Relaxed surfaces of GaSi3NC3 (Pmm2)

Miller indices refer to the conventional cell with roughly a = 3.1 Å, b = 6.2 Å, c = 4.4 Å. A slab's termination, or an adsorbate's site, needn't be the most stable one. Unless it was free, the lattice is the bulk crystal's, which may come from another functional.

A (010) slab (9 C, 3 Ga, 3 N and 9 Si atoms), relaxed in r2SCAN with the first 12 atoms held:
24
Lattice="3.0951 0 0 0 4.3939 0 0 0 30.9258" pbc="T T F"
N 1.548 3.098 11.59
Ga 0 4.364 11.59
C 0 1.124 13.189
Si 1.548 2.162 13.153
Si 0 0.015 14.681
C 1.548 3.316 14.681
C 0 1.124 16.174
Si 1.548 2.162 16.21
N 1.548 3.098 17.773
Ga 0 4.364 17.773
Si 1.548 2.162 19.336
C 0 1.124 19.372
C 0 1.158 6.96
Si 1.548 1.999 7.201
Si 0 0.015 8.428
C 1.548 3.336 8.501
C 0 1.109 9.978
Si 1.548 2.154 10.045
C 1.548 3.303 20.847
Si 0 0.002 20.853
C 0 1.137 22.383
Si 1.548 2.165 22.424
Ga 0 4.139 23.744
N 1.548 3.121 23.893

A (010) slab (18 C, 6 Ga, 6 N and 18 Si atoms), relaxed in r2SCAN:
48
Lattice="3.0951 0 0 0 8.7878 0 0 0 32.4886" pbc="T T F"
N 1.548 7.538 7.017
Ga 0 8.495 7.187
C 0 1.255 8.426
Si 1.548 6.388 8.354
C 0 5.449 8.496
Si 1.548 2.172 8.749
Si 0 4.459 9.999
C 1.548 7.719 10.031
C 1.548 3.349 10.133
Si 0 8.764 10.09
C 0 1.146 11.542
C 0 5.539 11.536
Si 1.548 2.182 11.634
Si 1.548 6.578 11.561
Ga 0 4.4 13.141
N 1.548 7.506 13.149
N 1.548 3.121 13.17
Ga 0 8.76 13.152
C 0 1.14 14.746
Si 1.548 2.181 14.725
Si 1.548 6.573 14.711
C 0 5.535 14.753
Si 0 0.031 16.243
C 1.548 3.332 16.249
Si 0 4.425 16.245
C 1.548 7.726 16.239
C 0 1.141 17.735
C 0 5.534 17.742
Si 1.548 2.179 17.777
Si 1.548 6.575 17.764
Ga 0 0.006 19.348
N 1.548 3.112 19.339
Ga 0 4.366 19.337
N 1.548 7.515 19.318
Si 1.548 2.184 20.928
C 0 5.539 20.947
Si 1.548 6.576 20.854
C 0 1.145 20.953
Si 0 4.37 22.399
C 1.548 7.743 22.356
Si 0 0.065 22.49
C 1.548 3.325 22.457
Si 1.548 6.566 23.74
C 0 1.055 23.993
Si 1.548 1.994 24.134
C 0 5.649 24.062
Ga 0 4.102 25.302
N 1.548 3.144 25.471

A (122) slab (21 C, 7 Ga, 7 N and 21 Si atoms), relaxed in r2SCAN with the first 24 atoms held:
56
Lattice="7.5851 0 0 2.5453 7.1516 0 0 0 23.4243" pbc="T T F"
N 8.336 4.548 10.07
C 3.144 0.883 10.224
Si 5.059 0.91 10.177
C 5.631 2.684 10.201
Ga 7.603 2.691 10.188
Si 2.567 4.476 10.194
Si 5.056 6.249 10.22
C 3.197 6.229 10.254
N 5.791 0.075 11.62
Si 0.021 0.003 11.744
Si 5.059 3.589 11.727
Ga 7.603 5.37 11.738
C 0.652 1.756 11.804
Si 2.511 1.776 11.77
C 3.144 3.562 11.774
C 5.631 5.363 11.751
N 5.791 2.754 13.17
C 3.086 0.89 13.301
Ga 5.057 0.898 13.288
Si 7.606 2.682 13.294
Si 2.511 4.455 13.32
C 3.144 6.241 13.324
Si 5.059 6.268 13.277
C 8.237 4.435 13.354
C 8.155 4.495 7.04
N 3.389 6.225 7.009
C 3.174 0.878 7.124
C 5.74 2.614 7.176
Ga 2.47 4.6 7.208
Si 7.475 2.907 7.34
Si 4.921 1.061 7.36
Si 5.01 6.419 7.358
N 0.76 1.843 8.48
Si 2.563 1.808 8.59
Si 5.054 3.555 8.63
Si 7.614 5.359 8.551
Ga 2.576 7.147 8.573
C 8.194 7.121 8.62
C 3.202 3.536 8.694
C 5.724 5.322 8.672
N 5.792 5.425 14.73
C 0.624 1.73 14.895
Si 2.51 1.786 14.85
C 3.092 3.54 14.886
Ga 5.05 3.603 14.94
Si 7.587 5.344 14.876
C 8.261 7.074 14.938
Si 2.539 7.102 14.952
Si 4.958 1.072 16.125
N 3.259 0.935 16.227
Si 7.438 2.819 16.18
Si 2.337 4.636 16.17
Ga 4.968 6.398 16.255
C 8.151 4.435 16.376
C 5.728 2.595 16.517
C 3.115 6.195 16.46

A (100) slab (12 C, 4 Ga, 4 N and 12 Si atoms), relaxed in r2SCAN with the first 16 atoms held:
32
Lattice="4.3939 0 0 0 6.1829 0 0 0 24.7727" pbc="T T F"
N 3.098 0 10.065
Si 2.162 1.563 10.065
C 3.316 3.091 10.065
Si 2.162 4.62 10.065
Ga 4.364 0 11.613
C 1.124 1.599 11.613
Si 0.015 3.091 11.613
C 1.124 4.584 11.613
N 3.098 0 13.16
Si 2.162 1.563 13.16
C 3.316 3.091 13.16
Si 2.162 4.62 13.16
Ga 4.364 0 14.708
C 1.124 1.599 14.708
Si 0.015 3.091 14.708
C 1.124 4.584 14.708
C 3.28 3.091 6.943
N 3.042 0 6.963
Si 2.384 1.564 7.209
Si 2.384 4.619 7.209
Ga 4.37 0 8.494
C 1.093 1.598 8.496
Si 4.387 3.091 8.468
C 1.093 4.585 8.496
N 3.086 0 16.272
Si 2.155 1.548 16.314
C 3.275 3.091 16.265
Si 2.155 4.635 16.314
Si 0.21 3.091 17.548
Ga 0.117 0 17.691
C 1.087 1.602 17.78
C 1.087 4.581 17.78

A (031) slab (18 C, 6 Ga, 6 N and 18 Si atoms), relaxed in r2SCAN with the first 18 atoms held:
48
Lattice="3.0951 0 0 0 14.5598 0 0 0 25.1892" pbc="T T F"
N 1.548 6.782 10.702
Si 1.548 10.578 10.756
Ga 0 7.929 11.239
C 0 4.317 11.311
C 1.548 1.689 11.727
Si 1.548 5.272 11.72
C 0 13.631 12.148
Si 0 2.679 12.192
N 1.548 10.761 12.568
Si 1.548 14.556 12.622
Ga 0 11.907 13.105
C 0 8.295 13.177
C 1.548 5.667 13.593
Si 1.548 9.25 13.585
C 0 3.049 14.014
Si 0 6.657 14.058
N 1.548 0.179 14.434
Si 1.548 3.974 14.487
N 1.548 13.349 7.071
Ga 0 14.218 7.616
C 0 10.899 7.764
Si 1.548 11.862 7.961
C 1.548 8.235 8.182
Si 0 9.165 8.347
C 0 5.652 8.633
N 1.548 2.751 8.92
Si 1.548 6.583 8.895
Ga 0 3.777 9.125
C 0 0.342 9.446
Si 1.548 1.319 9.815
C 1.548 12.252 9.913
C 0 9.661 10.296
Si 0 13.248 10.319
Ga 0 1.344 14.987
C 0 12.253 15.071
Si 1.548 13.22 15.381
C 1.548 9.665 15.469
Si 0 10.626 16.014
C 0 7.01 16.066
Si 1.548 7.954 16.134
N 1.548 4.224 16.207
C 0 1.846 17.097
Ga 0 5.203 17.058
Si 1.548 2.921 17.423
C 1.548 13.687 17.371
Si 0 0.105 17.466
C 0 11.038 17.824
Si 1.548 11.877 17.958

A (100) slab (24 C, 8 Ga, 8 N and 24 Si atoms), relaxed in r2SCAN:
64
Lattice="6.1829 0 0 0 8.7878 0 0 0 26.3203" pbc="T T F"
C 3.091 1.143 6.971
N 0 1.344 6.976
Si 1.559 1.972 7.266
Si 4.624 1.972 7.266
Ga 0 8.339 7.969
C 1.588 3.388 8.438
C 4.595 3.388 8.438
Si 3.091 8.627 8.361
C 1.632 7.597 8.465
C 4.551 7.597 8.465
Si 3.091 4.338 8.748
Ga 0 4.471 8.661
C 3.091 1.108 10.02
Si 1.555 6.701 10.014
Si 4.628 6.701 10.014
N 0 1.414 10.092
Si 1.547 2.216 10.127
Si 4.635 2.216 10.127
C 3.091 5.527 10.105
N 0 5.732 10.083
Ga 0 0.071 11.53
Si 3.091 0.024 11.583
C 1.605 3.33 11.62
C 4.577 3.33 11.62
C 1.598 7.703 11.603
C 4.584 7.703 11.603
Si 3.091 4.425 11.663
Ga 0 4.474 11.66
C 3.091 1.132 13.139
N 0 1.341 13.146
Si 1.557 2.279 13.17
Si 4.625 2.279 13.17
C 3.091 5.526 13.181
N 0 5.735 13.174
Si 1.557 6.673 13.15
Si 4.625 6.673 13.15
Si 3.091 0.031 14.658
Ga 0 0.08 14.66
C 1.598 3.309 14.718
C 4.584 3.309 14.718
Si 3.091 4.418 14.738
C 1.605 7.724 14.7
C 4.577 7.724 14.7
Ga 0 4.465 14.79
C 3.091 1.133 16.215
N 0 1.338 16.237
N 0 5.808 16.228
Si 1.547 6.61 16.194
Si 4.635 6.61 16.194
Si 1.555 2.307 16.307
Si 4.628 2.307 16.307
C 3.091 5.502 16.3
Si 3.091 8.732 17.572
Ga 0 0.077 17.659
C 1.632 3.203 17.855
C 4.551 3.203 17.855
C 1.588 7.782 17.882
C 4.595 7.782 17.882
Si 3.091 4.233 17.959
Ga 0 3.945 18.352
Si 1.559 6.366 19.054
Si 4.624 6.366 19.054
C 3.091 5.537 19.35
N 0 5.738 19.344
